Relaxed point defects in V8C7 (P4332)

Each is one defect in a periodic cell, named by the atoms that it adds and removes. Nearby atoms may have rearranged, and its site needn't be the most stable one. Unless it was free, the lattice is the bulk crystal's, which may come from another functional.

One C vacancy (C27V32), relaxed in r2SCAN:
59
Lattice="8.2999 0 0 0 8.2999 0 8.2999 8.2999 8.2999" pbc="T T T"
V 1.096 7.287 0.893
C 5.187 1.045 1.03
C 1.037 1.05 1.025
V 1.173 3.092 1.039
C 3.092 3.076 0.987
V 5.025 3.057 1.018
C 5.221 5.154 1.036
C 9.329 5.174 1.032
C 3.106 7.27 1.039
V 5.155 7.297 1.009
V 3.066 5.2 1.05
V 7.326 5.333 1.053
C 7.301 7.262 1.073
V 7.299 9.188 1.08
V 3.075 9.295 1.186
V 5.212 5.134 2.944
V 3.149 3.147 3.146
C 5.193 3.118 3.116
C 9.313 3.116 3.077
V 9.308 5.049 3.06
C 7.26 5.188 3.115
C 11.413 5.193 3.121
V 3.27 7.205 3.141
C 7.269 9.336 3.105
C 11.374 9.302 3.113
V 5.22 9.366 3.078
V 9.279 9.481 3.088
C 5.187 7.224 3.151
V 7.105 7.234 3.17
V 7.206 11.439 3.273
V 11.349 9.322 5.042
V 9.37 11.389 5.127
V 7.432 5.222 5.179
C 9.337 5.208 5.167
V 11.243 5.196 5.153
C 7.262 7.254 5.182
C 11.415 7.26 5.187
V 13.463 7.431 5.24
V 7.309 9.325 5.175
C 9.346 9.343 5.201
C 13.454 9.339 5.22
V 13.434 11.248 5.195
C 7.236 11.447 5.2
C 11.411 11.41 5.203
V 9.366 7.315 5.326
V 7.175 11.465 7.123
V 15.526 7.229 7.228
V 11.5 11.552 7.209
C 11.439 13.475 7.227
V 11.469 15.402 7.236
C 9.362 7.298 7.259
C 13.482 7.259 7.257
V 9.202 9.335 7.283
V 13.65 9.357 7.318
C 15.583 9.387 7.299
C 13.487 11.425 7.25
C 7.264 13.472 7.265
V 9.305 13.547 7.286
V 13.541 13.479 7.427

One interstitial He atom (C28HeV32), relaxed in r2SCAN with the lattice free:
61
Lattice="8.3281 0.0026 -0.0026 0.0026 8.3281 -0.0026 8.3281 8.3281 8.3228" pbc="T T T"
He 7.46 3.297 0.865
V 1.125 7.328 0.854
C 1.053 1.056 1.027
C 5.218 1.059 1.021
V 1.303 3.104 0.97
C 3.148 3.094 0.988
V 4.993 3.072 1.004
C 1.048 5.217 1.031
C 5.269 5.173 1.025
C 3.135 7.302 1.026
V 5.18 7.332 0.993
V 3.113 5.257 1.055
V 7.358 5.469 1.057
C 7.34 7.313 1.067
V 7.324 9.159 1.088
V 3.115 9.312 1.196
V 5.249 5.161 2.936
V 9.353 5.048 3.044
C 5.222 3.142 3.108
C 9.336 3.137 3.056
V 3.166 3.167 3.148
C 3.138 5.224 3.113
C 7.301 5.218 3.104
V 3.307 7.242 3.136
C 5.217 7.262 3.148
C 11.427 9.343 3.105
V 5.248 9.41 3.078
C 7.307 9.383 3.101
V 9.326 9.554 3.074
V 7.129 7.277 3.176
V 7.238 11.487 3.329
V 11.407 9.355 5.016
V 11.293 5.248 5.129
C 9.383 5.26 5.148
V 7.471 5.287 5.161
C 7.3 7.298 5.186
C 11.464 7.301 5.187
V 13.518 7.473 5.244
V 7.332 9.343 5.157
C 9.389 9.378 5.185
C 13.506 9.383 5.223
V 13.477 11.295 5.208
V 9.422 11.436 5.21
C 7.259 11.502 5.175
C 11.467 11.465 5.188
V 9.411 7.359 5.358
V 7.269 11.521 7.019
V 7.27 7.276 7.231
V 11.493 11.636 7.198
C 11.506 13.549 7.226
V 11.524 15.459 7.237
C 9.423 7.341 7.268
C 13.54 7.303 7.262
V 9.211 9.444 7.298
V 13.717 9.414 7.325
C 15.628 9.434 7.312
C 9.382 11.46 7.275
C 13.549 11.467 7.267
C 7.297 13.539 7.269
V 9.351 13.514 7.3
V 13.61 13.518 7.438

One interstitial Al atom (AlC56V64), relaxed in r2SCAN with the lattice free:
121
Lattice="0 8.3261 -8.3261 -8.3261 8.3261 0 16.6564 16.6564 -16.6479" pbc="T T T"
C 15.648 23.936 -23.912
V 11.614 23.895 -21.852
C 11.41 25.984 -21.864
V 9.312 26.185 -21.889
C 9.334 28.097 -21.9
C 7.304 30.179 -21.883
C 13.529 23.91 -21.838
V 7.244 28.109 -21.696
V 11.178 21.886 -19.856
C 15.586 19.797 -19.781
Al 13.529 21.853 -19.781
C 11.428 23.955 -19.781
V 7.309 25.976 -19.812
C 9.369 26.013 -19.781
V 5.128 27.828 -19.749
V 9.377 23.997 -19.611
C 15.612 17.722 -17.663
C 9.361 19.765 -17.694
C 13.529 19.752 -17.68
V 11.458 19.938 -17.74
C 7.275 21.846 -17.705
V 9.325 21.823 -17.675
C 11.473 21.853 -17.725
C 5.196 23.93 -17.71
V 7.258 23.908 -17.727
C 9.398 23.972 -17.699
V 13.699 17.701 -17.638
V 5.255 21.828 -17.569
V 1.096 23.962 -15.786
V 5.026 19.709 -15.66
V 9.535 19.746 -15.672
C 11.446 19.734 -15.651
C 5.24 21.813 -15.686
V 5.173 23.959 -15.659
C 7.323 15.612 -15.576
V 7.312 17.522 -15.562
C 9.367 17.691 -15.618
C 13.529 17.693 -15.621
V 3.084 21.879 -15.603
C 9.363 21.853 -15.615
V 7.346 22.023 -15.608
C 3.115 23.941 -15.623
V 11.422 17.637 -15.45
V 5.236 21.778 -13.807
V 5.229 17.705 -13.574
V 0.98 17.854 -13.568
C 0.993 19.764 -13.58
C 5.208 19.757 -13.56
V 0.998 21.676 -13.6
C 3.098 21.858 -13.551
V 3.288 15.553 -13.516
C 5.201 15.568 -13.5
V 7.113 15.584 -13.486
C 3.078 17.644 -13.545
C 7.29 17.685 -13.543
V 3.128 19.779 -13.53
C -1.047 21.851 -13.535
V -1.097 19.792 -13.37
V 3.058 17.649 -11.633
C 7.243 11.482 -11.457
V 2.986 13.548 -11.512
V 7.416 13.58 -11.48
C 9.299 13.565 -11.496
C 3.123 15.603 -11.457
C 7.279 15.599 -11.462
V -1.008 17.671 -11.486
C 1.043 17.683 -11.457
C 3.107 19.749 -11.45
V 5.178 15.74 -11.403
C 5.162 17.623 -11.418
C -3.165 17.753 -11.419
V -3.18 19.636 -11.435
V 1.055 19.734 -11.429
V 1.077 15.667 -11.282
V 7.26 11.497 -9.545
C 1.04 11.435 -9.371
C 5.201 11.447 -9.379
V 3.142 11.613 -9.429
C -1.031 13.518 -9.355
C 3.158 13.525 -9.415
V 3.173 15.438 -9.398
C -3.133 15.627 -9.363
V -1.053 15.598 -9.385
C 1.082 15.647 -9.37
V 5.376 9.401 -9.315
C 7.288 9.406 -9.335
V 9.198 9.42 -9.347
V 1.02 13.497 -9.34
V -3.053 13.49 -9.108
V -7.237 15.63 -7.465
V 1.204 11.414 -7.353
V 5.173 7.316 -7.312
C 1.035 9.359 -7.297
C 5.201 9.368 -7.3
V -3.298 11.38 -7.307
C 3.114 11.403 -7.339
C 1.032 13.525 -7.289
V -5.233 13.553 -7.256
V -0.983 13.7 -7.255
C -5.215 15.611 -7.292
V -1.02 9.191 -7.243
C -3.087 13.485 -7.229
V 3.09 9.304 -7.129
V -7.301 13.353 -5.277
V -3.102 13.47 -5.346
V -1.213 7.267 -5.175
V -3.097 9.401 -5.239
C -1.039 9.365 -5.221
V -5.182 11.468 -5.188
C -3.12 11.451 -5.21
C -5.204 13.53 -5.205
V -5.271 9.349 -3.304
C 1.103 5.237 -3.171
V -0.776 5.272 -3.166
C -1.023 7.293 -3.139
V -3.16 7.548 -3.059
V -7.25 11.417 -3.103
C -5.199 11.447 -3.126
V -1.057 3.156 -1.219
V -5.169 7.112 -1.063
V 0.867 1.087 -1.026

One interstitial S atom (C56SV64), relaxed in r2SCAN with the lattice free:
121
Lattice="-8.3235 -8.3235 0.0046 -0.0046 8.3235 8.3235 -16.6424 -16.6424 -16.6424" pbc="T T T"
C -23.973 -21.853 -13.566
V -15.663 -15.441 -13.556
C -21.869 -19.76 -13.548
C -19.77 -17.712 -13.508
V -17.853 -17.692 -13.496
C -17.685 -15.6 -13.539
C -23.993 -19.734 -11.481
V -22.095 -19.721 -11.53
V -17.666 -15.622 -11.477
C -17.73 -13.489 -11.45
C -21.879 -17.663 -11.448
V -19.821 -17.447 -11.366
C -19.808 -15.549 -11.415
V -15.597 -13.553 -11.424
V -17.714 -13.477 -9.537
C -23.905 -17.656 -9.364
C -19.772 -13.522 -9.374
C -15.619 -13.533 -9.361
V -13.526 -13.366 -9.404
C -17.705 -11.454 -9.375
C -13.507 -11.448 -9.392
V -13.495 -9.531 -9.373
C -19.782 -17.673 -9.348
V -19.602 -15.565 -9.316
C -17.689 -15.569 -9.33
V -15.777 -15.555 -9.345
V -15.664 -11.478 -9.343
V -15.56 -9.343 -7.455
C -23.935 -15.609 -7.285
C -19.772 -15.606 -7.291
C -21.856 -13.566 -7.328
V -19.942 -13.58 -7.331
V -15.444 -13.554 -7.339
C -19.737 -11.482 -7.347
C -15.614 -11.448 -7.285
V -17.642 -11.279 -7.279
C -17.659 -9.364 -7.26
C -13.538 -9.363 -7.281
V -11.475 -9.344 -7.302
V -13.556 -11.419 -7.235
V -9.343 -7.455 -7.236
V -13.554 -7.341 -7.122
V -19.724 -11.531 -5.45
V -15.62 -11.618 -5.258
V -21.84 -13.513 -5.19
C -19.763 -13.548 -5.224
C -15.64 -13.532 -5.24
C -17.665 -11.448 -5.234
C -13.524 -11.443 -5.195
V -13.362 -9.419 -5.185
C -11.449 -9.408 -5.169
V -9.535 -9.392 -5.158
C -13.569 -7.328 -5.21
V -11.422 -7.275 -5.234
C -9.36 -7.297 -5.214
V -7.337 -7.123 -5.235
V -9.403 -5.205 -5.046
V -13.583 -7.332 -3.297
V -17.449 -11.366 -3.175
C -15.552 -11.415 -3.162
V -13.672 -11.426 -3.179
V -9.342 -7.342 -3.159
S -19.775 -11.448 -3.125
C -13.525 -9.375 -3.127
C -17.675 -9.348 -3.136
V -11.473 -9.228 -3.074
C -15.609 -7.291 -3.127
C -11.484 -7.347 -3.091
V -11.533 -5.45 -3.078
C -13.551 -5.224 -3.117
C -9.391 -5.185 -3.129
V -7.233 -5.234 -3.099
V -15.568 -9.317 -2.957
V -9.371 -5.173 -1.212
V -17.709 -9.383 -1.059
C -11.456 -9.375 -1.059
V -5.184 -5.041 -1.1
C -5.168 -3.127 -1.089
V -5.157 -1.214 -1.073
C -15.571 -9.331 -1.043
V -11.281 -7.28 -0.996
C -9.367 -7.26 -1.014
V -7.453 -7.239 -1.023
C -11.451 -5.234 -1.02
C -7.279 -5.216 -1.044
V -7.301 -3.154 -1.025
C -9.351 -3.137 -1.03
V -11.369 -3.176 -0.804
V -7.234 -1.022 0.864
C -15.614 -7.288 1.036
C -11.451 -7.286 1.032
V -11.621 -5.258 1.026
C -13.535 -5.24 1.006
V -7.121 -5.232 0.978
C -7.294 -3.127 1.037
V -5.232 -3.1 1.044
C -5.213 -1.038 1.022
V -3.157 -1.02 0.977
C -11.418 -3.163 1.093
V -9.319 -2.957 1.078
C -9.333 -1.044 1.074
V -1.022 0.869 1.081
V -5.233 0.984 1.196
V -11.429 -3.179 2.974
V -13.509 -5.183 3.141
C -11.446 -5.195 3.121
V -7.334 -3.297 3.063
C -9.377 -3.127 3.121
V -5.045 -1.081 3.115
C -5.243 1.006 3.11
V -3.098 1.088 3.085
V -1.098 3.138 3.279
V -5.261 1.025 5.025
V -9.23 -3.075 5.173
C -9.378 -1.059 5.189
C -7.289 1.032 5.194
V -3.182 2.974 5.216
C -5.198 3.121 5.2
V -7.282 -0.996 5.364
V -9.398 -1.072 7.252
V -3.078 5.172 7.415

One interstitial P atom (C56PV64), relaxed in r2SCAN with the lattice free:
121
Lattice="-8.3229 -8.3229 0.0032 -0.0032 8.3229 8.3229 -16.6426 -16.6426 -16.6426" pbc="T T T"
C -23.973 -21.853 -13.567
C -21.872 -19.76 -13.554
V -15.664 -15.442 -13.556
C -19.77 -17.705 -13.516
V -17.851 -17.687 -13.502
C -17.685 -15.6 -13.54
C -23.989 -19.735 -11.483
V -22.067 -19.718 -11.538
C -17.667 -17.667 -11.461
V -17.666 -15.626 -11.477
C -17.729 -13.489 -11.451
C -21.88 -17.661 -11.45
V -19.823 -17.473 -11.361
C -19.806 -15.552 -11.416
V -15.592 -13.552 -11.425
C -13.551 -13.551 -11.442
V -17.712 -13.478 -9.538
C -23.904 -17.657 -9.366
C -19.771 -13.523 -9.375
C -15.618 -13.533 -9.362
V -13.531 -13.367 -9.4
C -17.703 -11.454 -9.375
C -13.513 -11.448 -9.386
V -13.499 -9.53 -9.368
C -19.781 -17.669 -9.345
V -19.602 -15.566 -9.32
C -17.688 -15.568 -9.332
V -15.776 -15.554 -9.346
V -15.663 -11.477 -9.349
V -15.56 -9.344 -7.455
C -23.934 -15.609 -7.288
C -19.771 -15.605 -7.293
C -21.854 -13.566 -7.33
V -19.941 -13.578 -7.332
V -15.444 -13.553 -7.339
C -19.736 -11.482 -7.346
C -15.613 -11.448 -7.286
V -17.64 -11.279 -7.278
C -17.658 -9.365 -7.261
C -13.537 -9.364 -7.282
V -11.475 -9.345 -7.308
V -13.55 -11.42 -7.237
V -9.344 -7.455 -7.236
V -13.553 -7.343 -7.123
V -19.719 -11.537 -5.425
V -15.621 -11.618 -5.26
C -19.762 -13.553 -5.229
V -21.845 -13.52 -5.199
C -15.638 -13.532 -5.241
C -17.662 -11.448 -5.237
C -13.524 -11.443 -5.196
V -13.361 -9.419 -5.187
C -11.448 -9.408 -5.17
V -9.536 -9.391 -5.159
C -13.567 -7.329 -5.211
V -11.422 -7.271 -5.233
C -9.359 -7.297 -5.214
V -7.336 -7.123 -5.234
V -9.398 -5.21 -5.048
V -13.58 -7.331 -3.298
V -17.475 -11.36 -3.18
C -15.553 -11.415 -3.163
V -13.668 -11.425 -3.183
V -9.347 -7.342 -3.159
P -19.773 -11.448 -3.127
C -13.525 -9.374 -3.128
V -11.473 -9.23 -3.073
C -15.607 -7.292 -3.128
C -11.483 -7.345 -3.093
V -11.538 -5.423 -3.076
C -9.383 -5.192 -3.13
V -7.234 -5.229 -3.101
V -15.568 -9.319 -2.959
V -9.365 -5.178 -1.211
V -17.701 -9.376 -1.055
C -11.455 -9.374 -1.06
V -5.184 -5.04 -1.101
C -5.167 -3.127 -1.089
V -5.156 -1.214 -1.073
C -15.569 -9.331 -1.045
V -11.281 -7.277 -0.997
C -9.366 -7.26 -1.015
V -7.452 -7.239 -1.026
C -11.45 -5.236 -1.019
C -7.279 -5.216 -1.046
V -7.305 -3.153 -1.027
C -9.346 -3.137 -1.027
V -11.362 -3.179 -0.832
V -7.233 -1.023 0.863
C -15.612 -7.288 1.034
C -11.45 -7.285 1.03
V -11.619 -5.259 1.022
C -13.533 -5.24 1.005
V -7.12 -5.232 0.976
C -7.293 -3.127 1.036
V -5.23 -3.101 1.048
C -5.211 -1.038 1.022
V -3.156 -1.025 0.977
C -11.417 -3.162 1.09
V -9.32 -2.958 1.075
C -9.333 -1.044 1.074
V -1.023 0.869 1.079
V -5.231 0.985 1.196
V -11.426 -3.182 2.975
V -13.507 -5.183 3.139
C -11.444 -5.195 3.119
V -7.332 -3.297 3.063
C -9.375 -3.127 3.118
V -5.045 -1.076 3.108
C -5.242 1.006 3.109
V -3.098 1.087 3.09
V -1.098 3.137 3.279
V -5.26 1.023 5.024
V -9.231 -3.072 5.17
C -9.376 -1.059 5.188
C -7.287 1.031 5.193
V -3.184 2.976 5.217
C -5.196 3.12 5.199
V -7.278 -0.996 5.362
V -9.396 -1.072 7.25
V -3.073 5.171 7.411

One interstitial N atom (C56NV64), relaxed in r2SCAN with the lattice free:
121
Lattice="0.0035 8.2961 -8.2961 -8.2961 8.2961 0.0035 16.5887 -16.5887 16.5887" pbc="T T T"
V -3.266 11.37 -7.267
V -1.009 9.171 -7.224
V -3.091 9.36 -5.221
V -7.278 13.319 -5.236
V -1.199 7.237 -5.139
V -5.154 11.429 -5.145
V -5.239 9.305 -3.287
V 2.95 5.215 -3.157
C 3.121 3.109 -3.106
V -0.875 5.231 -3.137
C 1.037 5.215 -3.147
C -1.04 7.249 -3.12
V -3.133 7.422 -3.065
C -3.147 9.332 -3.077
V -3.159 11.242 -3.091
V -7.23 11.378 -3.086
V -1.067 3.149 -1.206
V 3.14 3.283 -1.098
V -5.129 7.085 -1.068
V -1.079 7.235 -1.07
V 0.866 1.091 -1.016
V 5.359 1.063 -0.989
C 1.039 3.098 -1.035
C 5.187 3.11 -1.044
V 1.015 5.141 -1.013
C -1.046 5.174 -1.042
C -3.122 7.259 -1.049
V -3.071 5.153 -0.878
V -7.209 7.282 0.87
C 3.104 -1.026 1.03
C 1.038 1.036 1.031
C 5.185 1.045 1.019
V 1.203 3.086 0.981
C 3.112 3.073 0.994
V 5.022 3.061 1.007
C -3.081 5.153 1.035
C 1.03 5.179 1.037
V -3.138 7.286 1.006
C 7.291 -1.039 1.059
V 7.291 0.874 1.069
V -5.214 5.227 1.057
V -0.988 5.345 1.054
V 3.085 0.981 1.203
V -3.09 5.137 2.947
C 3.11 -3.102 3.114
V 3.275 -1.077 3.135
C 5.187 -1.067 3.136
C -1.032 1.036 3.1
C 3.081 1.005 3.111
V 5.21 1.066 3.061
V 0.996 1.197 3.081
C -3.107 3.119 3.113
C 1.005 3.109 3.071
V 3.14 3.129 3.137
V 1.017 5.021 3.055
C -1.037 5.185 3.107
V 7.099 -1.058 3.152
V -1.089 3.131 3.271
C 9.335 -3.075 5.145
V 11.247 -3.085 5.136
V 3.042 1 5.103
C 7.224 -5.153 5.18
V 7.424 -3.059 5.157
C 3.11 -1.047 5.169
C 7.265 -1.041 5.17
V 5.181 -0.878 5.214
V -1.007 1.008 5.163
C 1.029 1.027 5.172
C 5.166 1.038 5.199
V 5.15 2.953 5.183
V 1.052 3.096 5.196
C 3.121 3.12 5.173
V 1.04 -1.002 5.338
V 7.233 -5.144 7.091
V 11.444 -5.107 7.182
C 3.14 -3.105 7.222
V 3.179 -1.114 7.216
V 7.228 -1.054 7.225
C 5.192 -1.044 7.243
C 7.264 -7.229 7.283
V 9.255 -7.19 7.288
V 13.558 -7.221 7.319
C 9.325 -5.177 7.262
C 7.252 -3.116 7.252
V 9.315 -3.141 7.28
C 1.055 -1.018 7.254
N 3.11 1.038 7.254
V 5.225 -3.136 7.414
V 1.071 -1.033 9.17
C 9.322 -7.258 9.336
C 13.489 -7.248 9.332
V 9.491 -5.188 9.291
C 11.407 -5.203 9.306
V 3.081 -3.08 9.346
C 5.216 -3.145 9.325
C 9.328 -3.104 9.335
V 7.31 -2.945 9.348
C 3.1 -1.044 9.336
V 5.169 -1.021 9.313
C 15.59 -9.33 9.356
V 11.369 -7.327 9.402
V 5.204 -3.162 11.237
C 11.405 -11.4 11.405
V 11.566 -9.373 11.424
C 13.478 -9.364 11.434
C 7.267 -7.258 11.391
C 11.374 -7.288 11.394
V 9.292 -7.094 11.369
C 5.191 -5.18 11.396
C 9.302 -5.182 11.369
C 7.258 -3.109 11.401
V 7.209 -5.163 11.561
C 15.522 -13.45 13.47
C 11.405 -9.331 13.474
V 7.3 -7.287 13.451
C 9.343 -7.265 13.475
V 9.354 -9.282 13.639
C 13.488 -13.47 15.547
C 11.436 -11.412 15.517
C 9.368 -9.294 15.549
C 15.546 -15.522 15.576

One interstitial O atom (C56OV64), relaxed in r2SCAN with the lattice free:
121
Lattice="0.0032 8.3012 -8.3012 -8.3012 8.3012 0.0032 16.5991 -16.5991 16.5991" pbc="T T T"
V -3.272 11.369 -7.28
V -1.006 9.174 -7.222
V -3.088 9.365 -5.216
V -5.157 11.439 -5.151
V -7.284 13.324 -5.242
V -1.201 7.24 -5.142
V -5.24 9.312 -3.287
C 1.039 5.219 -3.151
V 2.95 5.211 -3.165
C 3.122 3.11 -3.11
V -0.873 5.238 -3.141
C -1.041 7.255 -3.123
V -3.136 7.427 -3.066
C -3.149 9.338 -3.079
V -1.012 9.311 -3.14
V -3.162 11.248 -3.093
V -7.235 11.386 -3.089
V -1.06 3.158 -1.208
V 3.14 3.283 -1.098
V -5.134 7.091 -1.067
V -1.077 7.236 -1.072
V 0.868 1.09 -1.018
V 5.36 1.062 -0.991
C 1.04 3.102 -1.036
C 5.188 3.111 -1.044
V 1.012 5.146 -1.014
C -1.043 5.181 -1.043
C -3.122 7.264 -1.049
V -3.066 5.164 -0.877
V -7.212 7.286 0.87
C 3.106 -1.029 1.03
C 1.04 1.037 1.03
C 5.188 1.045 1.021
V 1.203 3.088 0.981
C 3.114 3.075 0.994
V 5.025 3.062 1.007
C -3.08 5.155 1.034
C 1.031 5.183 1.038
V -3.139 7.289 1.007
C 7.297 -1.039 1.063
V 7.288 0.873 1.077
V -5.218 5.228 1.061
V 3.087 5.212 1.055
V -0.986 5.351 1.056
V 3.088 0.983 1.202
V -3.09 5.136 2.946
C 3.112 -3.108 3.113
V 3.278 -1.085 3.13
C 5.189 -1.071 3.139
C -1.032 1.037 3.102
C 3.081 1.003 3.104
V 5.216 1.067 3.066
V 0.991 1.2 3.079
C -3.108 3.12 3.114
C 1.004 3.112 3.072
V 3.141 3.136 3.131
V 1.016 5.023 3.057
C -1.037 5.187 3.109
V 7.101 -1.06 3.157
V -1.089 3.134 3.274
V 3.048 1.001 5.031
C 9.34 -3.076 5.147
V 11.251 -3.083 5.134
C 7.227 -5.154 5.182
V 7.429 -3.061 5.159
C 3.112 -1.047 5.173
C 7.269 -1.043 5.174
V 5.176 -0.876 5.226
C 1.035 1.028 5.179
C 5.157 1.038 5.214
V 5.145 2.952 5.195
V 1.062 3.089 5.208
C 3.122 3.117 5.181
V 1.049 -0.995 5.345
V 7.234 -5.141 7.093
V 11.451 -5.035 7.191
C 3.144 -3.116 7.224
V 3.177 -1.19 7.221
V 7.24 -1.059 7.23
C 5.19 -1.041 7.248
C 7.26 -7.231 7.29
V 9.186 -7.199 7.292
V 13.641 -7.226 7.32
C 9.334 -5.185 7.265
C 7.257 -3.118 7.257
V 9.316 -3.136 7.284
C 1.068 -1.006 7.259
O 3.112 1.038 7.259
V 5.234 -3.142 7.421
V 1.08 -1.025 9.172
C 9.328 -7.263 9.341
C 13.493 -7.253 9.333
V 9.5 -5.199 9.288
C 11.414 -5.219 9.3
C 5.221 -3.149 9.332
C 9.333 -3.107 9.34
C 3.102 -1.04 9.338
V 5.163 -1.013 9.309
C 15.6 -9.337 9.364
V 7.314 -2.947 9.355
V 11.376 -7.327 9.483
V 5.209 -3.164 11.243
C 11.412 -11.408 11.412
V 11.576 -9.385 11.435
C 13.487 -9.372 11.442
C 7.268 -7.263 11.401
C 11.379 -7.295 11.409
V 9.291 -7.098 11.384
C 5.194 -5.182 11.403
C 9.305 -5.186 11.375
C 7.262 -3.111 11.408
V 7.211 -5.165 11.571
C 15.53 -13.456 13.48
C 11.412 -9.336 13.484
V 7.302 -7.292 13.456
C 9.347 -7.269 13.484
V 9.36 -9.287 13.647
C 11.445 -11.41 15.525
C 15.565 -15.53 15.588
C 13.496 -13.479 15.557
C 9.374 -9.3 15.558

One interstitial B atom (BC56V64), relaxed in r2SCAN with the lattice free:
121
Lattice="0.0038 8.301 -8.301 -8.301 8.301 0.0038 16.5983 -16.5983 16.5983" pbc="T T T"
V -3.268 11.381 -7.27
V -1.013 9.172 -7.223
V -3.085 9.366 -5.225
V -5.158 11.441 -5.157
V -7.284 13.326 -5.238
V -1.201 7.238 -5.141
V -5.241 9.31 -3.281
C 1.037 5.219 -3.151
V 2.949 5.218 -3.164
C 3.122 3.11 -3.109
V -0.874 5.234 -3.142
C -1.04 7.254 -3.124
V -3.136 7.429 -3.066
C -3.149 9.338 -3.078
V -3.161 11.247 -3.092
V -7.234 11.385 -3.087
V -1.067 3.156 -1.21
V 3.142 3.277 -1.098
V -5.133 7.098 -1.068
V -1.071 7.235 -1.07
V 0.874 1.09 -1.017
V 5.354 1.064 -0.99
C 1.041 3.101 -1.036
C -1.049 5.174 -1.042
V 1.011 5.153 -1.015
C -3.122 7.264 -1.049
V -3.067 5.156 -0.875
V -7.212 7.287 0.869
C 3.106 -1.028 1.029
C 1.037 1.037 1.033
C 5.187 1.045 1.02
V 1.205 3.088 0.981
C 3.114 3.074 0.993
V 5.023 3.062 1.007
C -3.08 5.155 1.037
C 1.03 5.184 1.039
V -3.14 7.291 1.006
C 7.297 -1.041 1.063
V 7.296 0.871 1.075
V -5.216 5.221 1.063
V -0.989 5.349 1.057
V 3.086 0.983 1.196
V -3.089 5.14 2.948
C 3.112 -3.101 3.119
V 3.28 -1.083 3.137
C 5.192 -1.07 3.139
C -1.032 1.037 3.102
C 3.081 1.005 3.098
V 5.217 1.066 3.072
V 0.992 1.202 3.087
C -3.107 3.121 3.113
C 1.005 3.112 3.072
V 3.143 3.138 3.14
V 1.015 5.022 3.057
C -1.038 5.188 3.109
V 7.103 -1.061 3.153
V -1.09 3.136 3.275
C 9.34 -3.076 5.147
V 11.25 -3.091 5.134
V 3.055 1.009 5.109
C 7.227 -5.155 5.181
C 11.425 -5.172 5.172
V 7.43 -3.061 5.157
C 3.112 -1.049 5.171
C 7.268 -1.043 5.173
V 5.186 -0.879 5.214
V -1.006 1.008 5.159
C 1.029 1.027 5.168
C 5.178 1.038 5.193
V 5.157 2.956 5.185
V 1.047 3.104 5.193
V 1.039 -1.006 5.341
V 7.241 -5.142 7.091
V 11.443 -5.113 7.197
C 3.143 -3.122 7.225
V 3.17 -1.111 7.229
C 5.195 -1.052 7.247
V 7.231 -1.061 7.228
C 7.253 -7.232 7.289
V 9.264 -7.205 7.285
V 13.563 -7.233 7.312
C 5.188 -5.187 7.257
C 9.323 -5.18 7.266
C 7.256 -3.118 7.257
V 9.314 -3.144 7.285
C 1.046 -1.027 7.259
B 3.112 1.038 7.259
V 5.233 -3.134 7.422
V 1.067 -1.035 9.176
C 11.402 -9.345 9.345
C 9.326 -7.263 9.342
C 13.504 -7.251 9.338
V 9.496 -5.189 9.3
C 11.413 -5.197 9.321
C 5.22 -3.148 9.332
C 9.332 -3.107 9.341
V 5.178 -1.027 9.324
C 15.599 -9.336 9.362
V 11.383 -7.32 9.404
V 3.082 -3.08 9.358
V 7.314 -2.945 9.356
V 5.21 -3.164 11.242
C 11.411 -11.407 11.412
V 11.577 -9.383 11.427
C 13.487 -9.37 11.441
C 7.274 -7.263 11.395
C 11.38 -7.293 11.415
V 9.292 -7.095 11.376
C 5.195 -5.181 11.404
C 9.305 -5.183 11.375
C 7.262 -3.111 11.408
V 7.214 -5.163 11.569
C 15.53 -13.455 13.477
C 11.411 -9.338 13.48
V 7.295 -7.29 13.455
C 9.347 -7.269 13.485
V 9.36 -9.286 13.649
C 11.443 -11.403 15.525
C 15.57 -15.53 15.587
C 13.497 -13.476 15.556
C 9.374 -9.298 15.558
